Relaxed structures: P-3m1 HfSe2(0001) on Pnnm Bi2O2S(110)

4 cells of HfSe2(0001) on 1 of Bi2O2S(110), with [11-20] along [001]; the film is strained by +2.1% and −3.6% in the plane and +1.2% along its normal. The learned potential PET-MAD placed the film on the substrate, for up to three pairs of terminations. DFT then relaxed up to 6 Å on each side of the interface, with the rest of the substrate held and the rest of the film rigid, and the same atoms of each slab alone.

The interface (24 Bi, 16 Hf, 24 O, 12 S and 32 Se atoms), relaxed in r2SCAN+rVV10:
108
Lattice="3.8356 0 0 0 12.5341 0 0 0 60.48" pbc="T T F"
Bi 3.686 1.405 7.447
O 1.915 2.753 7.524
Bi 1.888 7.724 7.736
O 3.83 8.953 7.927
S 1.978 12.228 8.663
S 0.011 5.869 8.785
O 3.829 2.366 9.371
Bi 1.893 3.642 9.485
O 1.914 8.573 9.719
Bi 3.821 9.74 9.997
Bi 3.815 0.638 10.933
O 1.919 1.939 11.262
Bi 1.913 6.81 11.387
O 3.833 8.129 11.605
S 0 4.781 12.359
S 1.918 11.048 12.359
O 0 1.408 13.064
Bi 1.918 2.656 13.373
O 1.918 7.537 13.489
Bi 0 8.729 13.972
Bi 0 12.172 14.428
O 1.918 0.83 14.911
Bi 1.918 5.71 15.026
O 0 6.959 15.336
S 0 3.586 16.041
S 1.918 9.853 16.041
O 0 0.213 16.745
Bi 1.918 1.461 17.055
O 1.918 6.342 17.17
Bi 0 7.534 17.653
Bi 0 10.976 18.109
O 1.918 12.168 18.592
Bi 1.918 4.515 18.708
O 0 5.763 19.017
S 0 2.39 19.722
S 1.918 8.658 19.722
O 0 11.552 20.427
Bi 1.918 0.266 20.736
O 1.918 5.146 20.852
Bi 0 6.338 21.334
Bi 0 9.781 21.791
O 1.918 10.973 22.274
Bi 1.918 3.32 22.389
O 0 4.568 22.699
S 0 1.195 23.299
S 1.916 7.34 23.412
O 3.835 10.403 24.152
Bi 1.917 11.709 24.364
O 1.919 4.02 24.514
Bi 0.007 5.342 24.803
Bi 3.835 8.788 25.782
O 1.917 9.948 26.024
Bi 1.921 2.402 26.335
O 0.003 3.626 26.417
S 0.002 0.088 27.057
S 1.918 6.323 27.116
O 3.835 9.53 27.825
Bi 1.915 10.78 28.034
O 1.921 3.316 28.266
Bi 0.011 4.671 28.326
Se 0.023 2.947 31.231
Se 1.94 6.075 31.173
Se 0.023 9.229 31.172
Se 1.941 12.388 31.211
Hf 0.023 7.108 32.743
Hf 0.024 0.839 32.801
Hf 1.941 3.969 32.792
Hf 1.941 10.241 32.753
Se 0.023 5.005 34.341
Se 1.941 8.111 34.308
Se 0.023 11.236 34.337
Se 1.941 1.851 34.365
Se 0.023 2.843 37.424
Se 1.941 5.977 37.424
Se 0.023 9.11 37.424
Se 1.941 12.244 37.424
Hf 0.025 0.724 38.993
Hf 1.943 3.858 38.993
Hf 0.025 6.991 38.993
Hf 1.943 10.125 38.993
Se 1.942 1.743 40.562
Se 0.024 4.876 40.562
Se 1.942 8.01 40.562
Se 0.024 11.143 40.562
Se 0.023 2.843 43.687
Se 1.941 5.977 43.687
Se 0.023 9.11 43.687
Se 1.941 12.244 43.687
Hf 0.025 0.724 45.256
Hf 1.943 3.858 45.256
Hf 0.025 6.991 45.256
Hf 1.943 10.125 45.256
Se 1.942 1.743 46.825
Se 0.024 4.876 46.825
Se 1.942 8.01 46.825
Se 0.024 11.143 46.825
Se 0.025 2.756 49.92
Se 1.942 5.889 49.92
Se 0.025 9.023 49.92
Se 1.942 12.156 49.92
Hf 0.023 0.64 51.482
Hf 1.941 3.773 51.482
Hf 0.023 6.907 51.482
Hf 1.941 10.04 51.482
Se 1.941 1.646 53.047
Se 0.023 4.779 53.047
Se 1.941 7.913 53.047
Se 0.023 11.046 53.047

The strained slab of P-3m1 HfSe2(0001) alone (16 Hf and 32 Se atoms), relaxed in r2SCAN+rVV10:
48
Lattice="3.8356 0 0 0 12.5341 0 0 0 35.84" pbc="T T F"
Se 0.048 2.95 6.997
Se 1.965 6.083 6.997
Se 0.048 9.217 6.997
Se 1.965 12.35 6.997
Hf 0.05 0.822 8.562
Hf 1.967 3.956 8.562
Hf 0.05 7.09 8.562
Hf 1.967 10.223 8.562
Se 1.966 1.836 10.125
Se 0.048 4.97 10.125
Se 1.966 8.103 10.125
Se 0.048 11.237 10.125
Se 0.05 2.854 13.219
Se 1.968 5.987 13.219
Se 0.05 9.121 13.219
Se 1.968 12.254 13.219
Hf 0.052 0.735 14.789
Hf 1.97 3.868 14.789
Hf 0.052 7.002 14.789
Hf 1.97 10.135 14.789
Se 1.968 1.753 16.358
Se 0.051 4.887 16.358
Se 1.968 8.02 16.358
Se 0.051 11.154 16.358
Se 0.05 2.854 19.482
Se 1.968 5.987 19.482
Se 0.05 9.121 19.482
Se 1.968 12.254 19.482
Hf 0.052 0.735 21.052
Hf 1.97 3.868 21.052
Hf 0.052 7.002 21.052
Hf 1.97 10.135 21.052
Se 1.968 1.753 22.62
Se 0.051 4.887 22.62
Se 1.968 8.02 22.62
Se 0.051 11.154 22.62
Se 0.051 2.766 25.716
Se 1.969 5.9 25.716
Se 0.051 9.033 25.716
Se 1.969 12.167 25.716
Hf 0.05 0.65 27.278
Hf 1.967 3.784 27.278
Hf 0.05 6.917 27.278
Hf 1.967 10.051 27.278
Se 1.967 1.656 28.843
Se 0.05 4.79 28.843
Se 1.967 7.923 28.843
Se 0.05 11.057 28.843
